Relaxed crystal structures

K10Cd4Si4S17 (R3c), relaxed in r2SCAN+rVV10:
{"group": "R3c", "cell": {"a": 13.782, "c": 34.211}, "sites": [["K", "6a", 0, 0, 0.17], ["K", "18b", 0.5863, 0.8645, 0.9208], ["K", "18b", 0.6641, 0.8316, 0.0846], ["K", "18b", 0.3965, 0.2163, 0.1545], ["Cd", "6a", 0, 0, 0.0702], ["Cd", "18b", 0.807, 0.8779, 0.9789], ["Si", "6a", 0, 0, 0.8857], ["Si", "18b", 0.3096, 0.189, 0.0392], ["S", "6a", 0, 0, -0.0005], ["S", "6a", 0, 0, 0.8244], ["S", "18b", 0.4706, 0.2928, 0.0613], ["S", "18b", 0.2039, 0.1158, 0.0898], ["S", "18b", 0.828, 0.91, 0.9051], ["S", "18b", 0.0228, 0.7289, 0.0034], ["S", "18b", 0.9422, 0.2569, 0.0063]]}

K10Cd4Si4O17 (R3c), relaxed in r2SCAN+rVV10:
{"group": "R3c", "cell": {"a": 11.679, "c": 28.826}, "sites": [["K", "6a", 0, 0, 0.174], ["K", "18b", 0.5324, 0.8133, 0.9394], ["K", "18b", 0.668, 0.8157, 0.0822], ["K", "18b", 0.3339, 0.1764, 0.1677], ["Cd", "6a", 0, 0, 0.0702], ["Cd", "18b", 0.8057, 0.8757, 0.9741], ["Si", "6a", 0, 0, 0.8828], ["Si", "18b", 0.3105, 0.189, 0.0378], ["O", "6a", 0, 0, -0.0022], ["O", "6a", 0, 0, 0.8265], ["O", "18b", 0.4606, 0.2849, 0.0558], ["O", "18b", 0.2103, 0.1285, 0.0833], ["O", "18b", 0.8447, 0.9275, 0.9016], ["O", "18b", 0.0071, 0.7304, 0.0033], ["O", "18b", 0.9364, 0.2422, 0.009]]}

Cs2CdSiO4 (Pca21), relaxed in r2SCAN+rVV10:
{"group": "Pca2_1", "cell": {"a": 11.781, "b": 5.857, "c": 16.952}, "sites": [["Cs", "4a", 0.0109, 0.5019, 0.064], ["Cs", "4a", 0.2567, 0.5523, 0.1877], ["Cs", "4a", 0.9883, 0.9988, 0.9373], ["Cs", "4a", 0.7389, 0.9431, 0.8143], ["Cd", "4a", 0.0068, 0.004, 0.1885], ["Cd", "4a", 0.7472, 0.4586, 0.9394], ["Si", "4a", 0.2621, 0.0355, 0.0652], ["Si", "4a", 0.9966, 0.4937, 0.8131], ["O", "4a", 0.1741, 0.0562, 0.1396], ["O", "4a", 0.8678, 0.4354, 0.8442], ["O", "4a", 0.3828, 0.9286, 0.0972], ["O", "4a", 0.5868, 0.557, 0.8848], ["O", "4a", 0.286, 0.2904, 0.0288], ["O", "4a", 0.7132, 0.1342, 0.9961], ["O", "4a", 0.9917, 0.2388, 0.2861], ["O", "4a", 0.0241, 0.3321, 0.7362]]}

K2CdSiO4 (Pca21), relaxed in r2SCAN+rVV10:
{"group": "Pca2_1", "cell": {"a": 11.151, "b": 5.57, "c": 15.928}, "sites": [["K", "4a", 0.012, 0.5137, 0.064], ["K", "4a", 0.2577, 0.5465, 0.1852], ["K", "4a", 0.9831, 0.9989, 0.945], ["K", "4a", 0.7333, 0.939, 0.8204], ["Cd", "4a", 0.0115, 0.0138, 0.1937], ["Cd", "4a", 0.7438, 0.4543, 0.9414], ["Si", "4a", 0.267, 0.0237, 0.0733], ["Si", "4a", 0.9902, 0.4756, 0.8149], ["O", "4a", 0.1965, 0.0836, 0.1607], ["O", "4a", 0.8544, 0.3727, 0.8351], ["O", "4a", 0.3898, 0.8721, 0.0949], ["O", "4a", 0.5782, 0.606, 0.8922], ["O", "4a", 0.3068, 0.2724, 0.0264], ["O", "4a", 0.683, 0.1467, 1.0133], ["O", "4a", 1.0058, 0.2321, 0.3062], ["O", "4a", 0.0316, 0.3554, 0.7253]]}

Cs2CdSiO4 (C2221), relaxed in r2SCAN+rVV10:
{"group": "C222_1", "cell": {"a": 11.36, "b": 11.843, "c": 16.868}, "sites": [["Cs", "4a", 0.0326, 0, 0], ["Cs", "4a", 0.4469, 0, 0], ["Cs", "8c", 0.0112, 0.2489, 0.3585], ["Cs", "8c", 0.2019, 0.2524, 0.7321], ["Cs", "8c", 0.247, 0.4936, 0.8905], ["Cd", "8c", 0.0272, 0.2484, 0.9061], ["Cd", "8c", 0.2366, 0.0133, 0.8444], ["Si", "4b", 0, 0.526, 0.25], ["Si", "4b", 0, 0.9782, 0.25], ["Si", "8c", 0.2465, 0.2253, 0.0055], ["O", "8c", 0.0008, 0.0989, 0.8307], ["O", "8c", 0.0194, 0.3956, 0.8291], ["O", "8c", 0.1162, 0.4451, 0.2633], ["O", "8c", 0.1177, 0.0586, 0.2464], ["O", "8c", 0.1282, 0.2087, 0.5174], ["O", "8c", 0.1371, 0.3165, 0.0063], ["O", "8c", 0.2285, 0.1304, 0.0746], ["O", "8c", 0.2382, 0.1679, 0.9159]]}

Cd7Si3Se13 (R3), relaxed in r2SCAN+rVV10:
{"group": "R3", "cell": {"a": 15.135, "c": 19.322}, "sites": [["Cd", "3a", 0, 0, 0.14], ["Cd", "3a", 0, 0, 0.642], ["Cd", "9b", 0.1977, 0.1256, 0.966], ["Cd", "9b", 0.1915, 0.1061, 0.4558], ["Cd", "9b", 0.0255, 0.7694, 0.2583], ["Cd", "9b", 0.6499, 0.5657, 0.116], ["Si", "9b", -0.0086, 0.2522, 0.2735], ["Si", "9b", 0.6838, 0.0776, 0.0981], ["Se", "3a", 0, 0, 0.0054], ["Se", "3a", 0, 0, 0.5066], ["Se", "9b", 0.9115, 0.8525, 0.2405], ["Se", "9b", 0.8406, 0.6949, 0.0808], ["Se", "9b", 0.0443, 0.2439, 0.9156], ["Se", "9b", 0.3187, 0.2567, 0.8698], ["Se", "9b", 0.959, 0.8515, 0.7389], ["Se", "9b", 0.8168, 0.7061, 0.5727], ["Se", "9b", 0.0368, 0.2414, 0.386], ["Se", "9b", 0.3165, 0.261, 0.3796]]}

CdSiO3 (P21/c), relaxed in r2SCAN+rVV10:
{"group": "P2_1/a", "cell": {"a": 15.008, "b": 7.264, "c": 6.947, "beta": 94.63}, "sites": [["Cd", "4e", 0.2516, 0.3755, 0.9894], ["Cd", "4e", 0.3999, 0.6287, 0.7489], ["Cd", "4e", 0.3986, 0.1202, 0.7464], ["Si", "4e", 0.4102, 0.0886, 0.2397], ["Si", "4e", 0.4102, 0.6612, 0.2393], ["Si", "4e", 0.3005, 0.3758, 0.455], ["O", "4e", 0.2944, 0.3741, 0.6847], ["O", "4e", 0.2126, 0.3752, 0.3057], ["O", "4e", 0.348, 0.1278, 0.0423], ["O", "4e", 0.3462, 0.624, 0.0432], ["O", "4e", 0.5146, 0.1294, 0.2286], ["O", "4e", 0.5138, 0.619, 0.226], ["O", "4e", 0.366, 0.1974, 0.4163], ["O", "4e", 0.3652, 0.5544, 0.4168], ["O", "4e", 0.4013, 0.8753, 0.3017]]}

PbCdSiSe4 (Fdd2), relaxed in r2SCAN+rVV10:
{"group": "Fdd2", "cell": {"a": 21.493, "b": 21.405, "c": 13.078}, "sites": [["Pb", "8a", 0, 0, 0.1225], ["Pb", "8a", 0, 0, 0.5827], ["Pb", "16b", 0.2514, 0.0186, 0.1026], ["Cd", "16b", 0.129, 0.8672, 0.0957], ["Cd", "16b", 0.1212, 0.8251, 0.564], ["Si", "16b", 0.1284, 0.8874, 0.8454], ["Si", "16b", 0.1237, 0.939, 0.396], ["Se", "16b", 0.2137, 0.887, 0.9488], ["Se", "16b", 0.0421, 0.889, 0.949], ["Se", "16b", 0.126, 0.9656, 0.228], ["Se", "16b", 0.124, 0.7811, 0.2347], ["Se", "16b", 0.1258, 0.9622, 0.7229], ["Se", "16b", 0.1273, 0.7949, 0.7558], ["Se", "16b", 0.2093, 0.8848, 0.4517], ["Se", "16b", 0.0371, 0.8873, 0.4503]]}

Cd4Si2O7F2 (P21/c), relaxed in r2SCAN:
{"group": "P2_1/c", "cell": {"a": 7.405, "b": 10.212, "c": 10.976, "beta": 109.18}, "sites": [["Cd", "4e", 0.5213, 0.1024, 0.8129], ["Cd", "4e", 0.0314, 0.0936, 0.8187], ["Cd", "4e", 0.3391, 0.1401, 0.4401], ["Cd", "4e", 0.8515, 0.1407, 0.432], ["Si", "4e", 0.2403, 0.1747, 0.1422], ["Si", "4e", 0.6662, 0.1731, 0.1258], ["O", "4e", 0.8196, 0.2562, 0.7467], ["O", "4e", 0.2347, 0.2398, 0.7662], ["O", "4e", 0.2178, 0.0196, 0.1612], ["O", "4e", 0.1102, 0.2323, 0.0037], ["O", "4e", 0.4609, 0.2081, 0.1469], ["O", "4e", 0.6374, 0.2386, 0.9842], ["O", "4e", 0.6934, 0.0163, 0.1289], ["F", "4e", 0.0748, 0.9978, 0.3957], ["F", "4e", 0.5755, 0.9981, 0.3924]]}

PbCdSiS4 (Fdd2), relaxed in r2SCAN+rVV10:
{"group": "Fdd2", "cell": {"a": 20.561, "b": 20.547, "c": 12.523}, "sites": [["Pb", "8a", 0, 0, 0.1225], ["Pb", "8a", 0, 0, 0.593], ["Pb", "16b", 0.2515, 0.0164, 0.1083], ["Cd", "16b", 0.1301, 0.8667, 0.1051], ["Cd", "16b", 0.121, 0.8257, 0.5733], ["Si", "16b", 0.128, 0.8891, 0.8535], ["Si", "16b", 0.1235, 0.9391, 0.4018], ["S", "16b", 0.2116, 0.8884, 0.9535], ["S", "16b", 0.0442, 0.8891, 0.955], ["S", "16b", 0.1255, 0.9641, 0.2377], ["S", "16b", 0.1246, 0.7787, 0.2391], ["S", "16b", 0.1259, 0.9626, 0.735], ["S", "16b", 0.1268, 0.799, 0.7655], ["S", "16b", 0.207, 0.8864, 0.4568], ["S", "16b", 0.0391, 0.8885, 0.4555]]}

PbCdSiS4 (Ama2), relaxed in r2SCAN+rVV10:
{"group": "Ama2", "cell": {"a": 10.197, "b": 10.1, "c": 6.362}, "sites": [["Pb", "4a", 0, 0, 0.308], ["Cd", "4b", 0.25, 0.6734, 0.2619], ["Si", "4b", 0.25, 0.7903, 0.8094], ["S", "8c", 0.0809, 0.7821, 0.008], ["S", "4b", 0.25, 0.9402, 0.5802], ["S", "4b", 0.25, 0.6071, 0.6348]]}

PbCdSiS4 (Pnma), relaxed in r2SCAN+rVV10:
{"group": "Pnma", "cell": {"a": 12.719, "b": 8.789, "c": 6.04}, "sites": [["Pb", "4c", 0.2784, 0.25, 0.9339], ["Cd", "4a", 0, 0, 0], ["Si", "4c", 0.0821, 0.25, 0.375], ["S", "4c", 0.0654, 0.25, 0.7204], ["S", "4c", 0.4305, 0.25, 0.2824], ["S", "8d", 0.1657, 0.0587, 0.2415]]}

PbCdSiS4 (P212121), relaxed in r2SCAN+rVV10:
{"group": "P2_12_12_1", "cell": {"a": 12.513, "b": 8.852, "c": 6.1}, "sites": [["Pb", "4a", 0.2875, 0.2578, 0.1771], ["Cd", "4a", 0.0193, 0.0139, 0.1861], ["Si", "4a", 0.0857, 0.2399, 0.6069], ["S", "4a", 0.0719, 0.2521, 0.9493], ["S", "4a", 0.4306, 0.2617, 0.5429], ["S", "4a", 0.1719, 0.054, 0.4696], ["S", "4a", 0.1651, 0.4361, 0.4777]]}
